Relaxed structures from a DFT study of the Σ19 (331)[1-10] symmetric tilt grain boundary in CsCl-type IrAl

They can include metastable forms and reference structures, such as a clean host or a free molecule. Learned potentials proposed many of the starting structures, and made any amorphous part.

The cleaved cell (36 Al and 36 Ir atoms), relaxed in r2SCAN:
72
Lattice="4.2336 0 0 2.1168 9.2269 0 0 0 38.6704" pbc="T T F"
Ir 4.188 7.752 7.062
Al 6.3 9.068 7.19
Ir 2.062 1.256 7.714
Al 4.178 2.71 7.801
Ir 2.059 4.097 8.339
Al 4.176 5.587 8.427
Ir 2.061 7.019 8.954
Al 4.177 8.514 9.324
Ir 4.176 0.755 9.708
Al 2.058 2.215 9.984
Ir 4.174 3.654 10.365
Al 2.058 5.102 10.612
Ir 4.175 6.543 11.003
Al 2.058 7.992 11.293
Ir 2.058 0.24 11.734
Al 4.174 1.706 12.043
Ir 2.055 3.158 12.387
Al 4.171 4.62 12.72
Ir 2.052 6.072 13.045
Al 4.173 7.507 13.389
Ir 2.058 8.953 13.757
Al 2.059 1.203 14.129
Ir 4.175 2.669 14.4
Al 2.046 4.135 14.782
Ir 4.154 5.595 15.08
Al 2.054 7.009 15.529
Ir 4.18 8.424 15.831
Al 4.186 0.676 16.117
Ir 2.076 2.192 16.413
Al 4.113 3.691 16.797
Ir 2.015 5.095 17.138
Al 4.176 6.356 17.979
Ir 2.09 7.886 18.014
Al 2.085 0.19 18.108
Ir 4.229 1.726 18.278
Al 1.086 3.842 19.137
Ir 2.149 1.724 19.999
Al 0.059 0.19 20.168
Al 2.202 6.356 20.326
Ir 4.287 7.883 20.265
Ir 4.363 5.083 21.14
Al 2.264 3.682 21.486
Ir 4.303 2.184 21.87
Al 2.194 0.67 22.157
Ir 2.2 8.415 22.444
Al 4.326 6.996 22.747
Ir 2.226 5.581 23.203
Al 4.334 4.124 23.501
Ir 2.204 2.66 23.889
Al 4.321 1.194 24.151
Ir 4.322 8.946 24.512
Al 2.207 7.494 24.884
Ir 4.328 6.057 25.236
Al 2.209 4.61 25.576
Ir 4.325 3.147 25.908
Al 2.207 1.699 26.249
Ir 0.09 0.233 26.545
Al 4.323 8.006 26.923
Ir 2.207 6.548 27.283
Al 4.323 5.077 27.665
Ir 2.207 3.638 27.95
Al 4.323 2.181 28.311
Ir 2.205 0.72 28.582
Al 2.205 8.522 28.984
Ir 4.322 7.047 29.253
Al 2.205 5.522 29.857
Ir 4.322 4.118 30.013
Al 2.204 2.712 30.547
Ir 4.321 1.258 30.592
Al 4.32 9.097 31.143
Ir 2.202 7.59 31.247
Al 4.321 6.157 31.608

The cleaved cell (36 Al and 36 Ir atoms), relaxed in r2SCAN:
72
Lattice="4.2336 0 0 2.1168 9.2269 0 0 0 38.6704" pbc="T T F"
Ir 2.046 8.199 7.06
Al 2.044 0.291 7.182
Ir 4.159 1.703 7.71
Al 2.042 3.157 7.789
Ir 4.158 4.539 8.338
Al 2.041 6.032 8.419
Ir 4.159 7.468 8.954
Al 6.275 8.962 9.317
Ir 2.041 1.203 9.705
Al 4.157 2.662 9.979
Ir 2.04 4.101 10.368
Al 4.157 5.55 10.602
Ir 2.041 6.991 11.007
Al 4.158 8.445 11.291
Ir 4.157 0.691 11.727
Al 2.039 2.156 12.038
Ir 4.155 3.607 12.397
Al 2.039 5.062 12.711
Ir 4.155 6.515 13.049
Al 2.039 7.962 13.38
Ir 2.039 0.194 13.757
Al 4.155 1.657 14.099
Ir 2.037 3.115 14.43
Al 4.153 4.579 14.786
Ir 2.034 6.036 15.094
Al 4.156 7.472 15.455
Ir 6.274 8.916 15.801
Al 2.042 1.159 16.184
Ir 4.158 2.626 16.448
Al 2.028 4.095 16.842
Ir 4.135 5.555 17.122
Al 2.037 6.975 17.598
Ir 4.163 8.391 17.873
Al 4.169 0.629 18.176
Ir 2.061 2.154 18.465
Al 4.092 3.668 18.857
Ir 1.994 5.064 19.187
Ir 2.076 7.839 20.072
Al 2.069 0.137 20.162
Ir 4.214 1.691 20.323
Al 4.152 6.215 20.259
Al 1.117 3.793 21.185
Ir 2.137 1.685 22.054
Al 0.044 0.172 22.218
Ir 4.273 7.866 22.334
Al 2.182 6.381 22.526
Ir 4.342 5.054 23.17
Al 2.243 3.644 23.55
Ir 4.287 2.161 23.926
Al 2.177 0.654 24.222
Ir 2.181 8.391 24.488
Al 4.308 6.96 24.818
Ir 2.205 5.549 25.251
Al 4.314 4.101 25.574
Ir 2.187 2.639 25.943
Al 4.304 1.184 26.224
Ir 4.304 8.926 26.55
Al 2.189 7.485 26.917
Ir 4.311 6.036 27.288
Al 2.191 4.569 27.663
Ir 4.308 3.124 27.964
Al 2.19 1.664 28.307
Ir 0.072 0.204 28.575
Al 4.306 8.003 28.987
Ir 2.191 6.535 29.26
Al 4.307 5.013 29.844
Ir 2.191 3.604 30.02
Al 4.306 2.2 30.542
Ir 2.189 0.748 30.586
Al 2.189 8.58 31.129
Ir 4.305 7.073 31.252
Al 2.19 5.639 31.611
